Relaxed structures: Fm-3m Ag(111) on Fm-3m Rb2S(110)

17 cells of Ag(111) on 3 of Rb2S(110), with [2-31] along [001]; the film is strained by +3.2% and −0.3% in the plane and −1.0% along its normal. The learned potential PET-MAD placed the film on the substrate, for up to three pairs of terminations. DFT then relaxed up to 6 Å on each side of the interface, with the rest of the substrate held and the rest of the film rigid, and the same atoms of each slab alone.

The interface (Ag85Rb42S21), relaxed in r2SCAN+rVV10:
148
Lattice="0 7.7169 0 -16.3699 0 0 0 0 43.2" pbc="T T F"
Rb -13.646 1.824 7.297
Rb -8.189 1.824 7.297
Rb -2.733 1.824 7.297
Rb -13.645 5.889 7.297
Rb -8.188 5.889 7.297
Rb -2.732 5.889 7.297
S -10.922 7.713 7.528
S -5.465 7.713 7.528
S -0.009 7.713 7.528
S -13.648 3.857 9.974
S -8.192 3.857 9.974
S -2.735 3.857 9.974
Rb -10.916 1.948 10.12
Rb -5.459 1.948 10.12
Rb -0.003 1.948 10.12
Rb -10.918 5.764 10.125
Rb -5.461 5.764 10.125
Rb -0.005 5.764 10.125
S -10.913 0 12.805
S -5.457 0 12.805
S 0 0 12.805
Rb -13.642 1.929 12.805
Rb -8.185 1.929 12.805
Rb -2.728 1.929 12.805
Rb -13.642 5.788 12.805
Rb -8.185 5.788 12.805
Rb -2.728 5.788 12.805
Rb -10.913 1.929 15.533
Rb -5.457 1.929 15.533
Rb 0 1.929 15.533
S -13.642 3.858 15.533
S -8.185 3.858 15.533
S -2.728 3.858 15.533
Rb -10.913 5.788 15.533
Rb -5.457 5.788 15.533
Rb 0 5.788 15.533
S -10.913 0 18.262
S -5.457 0 18.262
S 0 0 18.262
Rb -13.642 1.929 18.262
Rb -8.185 1.929 18.262
Rb -2.728 1.929 18.262
Rb -13.642 5.788 18.262
Rb -8.185 5.788 18.262
Rb -2.728 5.788 18.262
S -8.175 3.86 20.936
Rb -10.9 1.934 20.983
Rb -5.44 1.984 20.968
S -13.67 3.84 20.951
S -2.678 3.882 20.953
Rb -10.911 5.738 20.967
Rb -5.451 5.784 20.986
Rb -16.366 1.923 21.059
Rb -16.349 5.801 21.062
Rb -13.564 1.867 23.64
Rb -8.195 1.897 23.642
Rb -8.133 5.823 23.643
Rb -2.753 5.868 23.638
S -5.426 0.064 23.657
Rb -2.72 1.976 23.673
Rb -13.604 5.746 23.675
S -10.899 7.656 23.653
S -16.34 0.01 24.017
Ag -5.28 0.448 26.24
Ag -11.019 7.304 26.24
Ag -15.886 1.383 26.401
Ag -0.406 6.365 26.41
Ag -10.075 2.304 26.634
Ag -4.289 3.198 26.628
Ag -1.391 3.662 26.618
Ag -14.876 4.081 26.623
Ag -11.975 4.543 26.631
Ag -6.192 5.427 26.63
Ag -8.147 0.018 26.696
Ag -2.4 0.915 26.734
Ag -7.165 2.761 26.683
Ag -9.107 4.976 26.69
Ag -13.897 6.844 26.728
Ag -12.956 1.862 26.754
Ag -3.327 5.888 26.752
Ag -0.765 0.273 28.894
Ag -14.313 0.773 28.942
Ag -11.362 1.163 28.917
Ag -5.587 2.058 28.894
Ag -16.2 2.97 28.896
Ag -1.706 5.314 28.935
Ag -15.265 5.742 28.923
Ag -12.309 6.222 28.91
Ag -9.504 6.665 28.907
Ag -6.544 7.114 28.9
Ag -3.731 7.574 28.931
Ag -8.496 1.671 28.954
Ag -2.709 2.586 28.963
Ag -13.318 3.513 28.984
Ag -10.44 3.917 28.965
Ag -7.528 4.409 28.977
Ag -4.66 4.818 28.978
Ag -12.713 0.146 31.246
Ag -9.824 0.6 31.246
Ag -6.935 1.054 31.246
Ag -4.046 1.507 31.246
Ag -1.158 1.961 31.246
Ag -14.639 2.415 31.246
Ag -11.75 2.869 31.246
Ag -8.861 3.323 31.246
Ag -5.972 3.777 31.246
Ag -3.084 4.231 31.246
Ag -0.195 4.685 31.246
Ag -13.676 5.139 31.246
Ag -10.787 5.593 31.246
Ag -7.898 6.047 31.246
Ag -5.01 6.501 31.246
Ag -2.121 6.955 31.246
Ag -15.602 7.409 31.246
Ag -5.368 0.435 33.557
Ag -2.479 0.889 33.557
Ag -15.96 1.343 33.557
Ag -13.072 1.797 33.557
Ag -10.183 2.251 33.557
Ag -7.294 2.704 33.557
Ag -4.405 3.158 33.557
Ag -1.516 3.612 33.557
Ag -14.998 4.066 33.557
Ag -12.109 4.52 33.557
Ag -9.22 4.974 33.557
Ag -6.331 5.428 33.557
Ag -3.442 5.882 33.557
Ag -0.553 6.336 33.557
Ag -14.035 6.79 33.557
Ag -11.146 7.244 33.557
Ag -8.257 7.698 33.557
Ag -0.909 0.273 35.884
Ag -14.39 0.727 35.884
Ag -11.502 1.181 35.884
Ag -8.613 1.635 35.884
Ag -5.724 2.089 35.884
Ag -2.835 2.543 35.884
Ag -16.316 2.997 35.884
Ag -13.428 3.45 35.884
Ag -10.539 3.904 35.884
Ag -7.65 4.358 35.884
Ag -4.761 4.812 35.884
Ag -1.872 5.266 35.884
Ag -15.353 5.72 35.884
Ag -12.465 6.174 35.884
Ag -9.576 6.628 35.884
Ag -6.687 7.082 35.884
Ag -3.798 7.536 35.884

The strained slab of Fm-3m Ag(111) alone (Ag85), relaxed in r2SCAN+rVV10:
85
Lattice="0 7.7169 0 -16.3699 0 0 0 0 22.4" pbc="T T F"
Ag -8.134 0.004 6.562
Ag -5.25 0.461 6.558
Ag -2.363 0.924 6.561
Ag -15.842 1.374 6.561
Ag -12.946 1.822 6.564
Ag -10.053 2.272 6.562
Ag -7.172 2.731 6.557
Ag -4.278 3.181 6.559
Ag -1.391 3.646 6.559
Ag -14.871 4.093 6.563
Ag -11.983 4.543 6.564
Ag -9.095 5.002 6.562
Ag -6.204 5.45 6.559
Ag -3.317 5.909 6.559
Ag -0.428 6.363 6.562
Ag -13.908 6.817 6.559
Ag -11.024 7.271 6.562
Ag -0.789 0.296 8.885
Ag -14.272 0.752 8.887
Ag -11.378 1.204 8.889
Ag -8.485 1.653 8.889
Ag -5.601 2.11 8.887
Ag -2.714 2.563 8.891
Ag -16.193 3.021 8.887
Ag -13.302 3.47 8.891
Ag -10.413 3.926 8.891
Ag -7.527 4.378 8.888
Ag -4.638 4.834 8.886
Ag -1.747 5.29 8.886
Ag -15.227 5.744 8.886
Ag -12.347 6.197 8.888
Ag -9.457 6.649 8.888
Ag -6.564 7.101 8.887
Ag -3.678 7.555 8.887
Ag -12.704 0.129 11.205
Ag -9.815 0.583 11.205
Ag -6.926 1.036 11.205
Ag -4.037 1.49 11.205
Ag -1.149 1.944 11.205
Ag -14.63 2.398 11.205
Ag -11.741 2.852 11.205
Ag -8.852 3.306 11.205
Ag -5.963 3.76 11.205
Ag -3.074 4.214 11.205
Ag -0.186 4.668 11.205
Ag -13.667 5.122 11.205
Ag -10.778 5.576 11.205
Ag -7.889 6.03 11.205
Ag -5 6.484 11.205
Ag -2.111 6.938 11.205
Ag -15.593 7.391 11.205
Ag -5.359 0.418 13.516
Ag -2.47 0.872 13.516
Ag -15.951 1.326 13.516
Ag -13.062 1.78 13.516
Ag -10.174 2.233 13.516
Ag -7.285 2.687 13.516
Ag -4.396 3.141 13.516
Ag -1.507 3.595 13.516
Ag -14.988 4.049 13.516
Ag -12.1 4.503 13.516
Ag -9.211 4.957 13.516
Ag -6.322 5.411 13.516
Ag -3.433 5.865 13.516
Ag -0.544 6.319 13.516
Ag -14.025 6.773 13.516
Ag -11.137 7.227 13.516
Ag -8.248 7.681 13.516
Ag -0.9 0.256 15.843
Ag -14.381 0.71 15.843
Ag -11.492 1.164 15.843
Ag -8.604 1.618 15.843
Ag -5.715 2.072 15.843
Ag -2.826 2.526 15.843
Ag -16.307 2.979 15.843
Ag -13.418 3.433 15.843
Ag -10.53 3.887 15.843
Ag -7.641 4.341 15.843
Ag -4.752 4.795 15.843
Ag -1.863 5.249 15.843
Ag -15.344 5.703 15.843
Ag -12.455 6.157 15.843
Ag -9.567 6.611 15.843
Ag -6.678 7.065 15.843
Ag -3.789 7.519 15.843
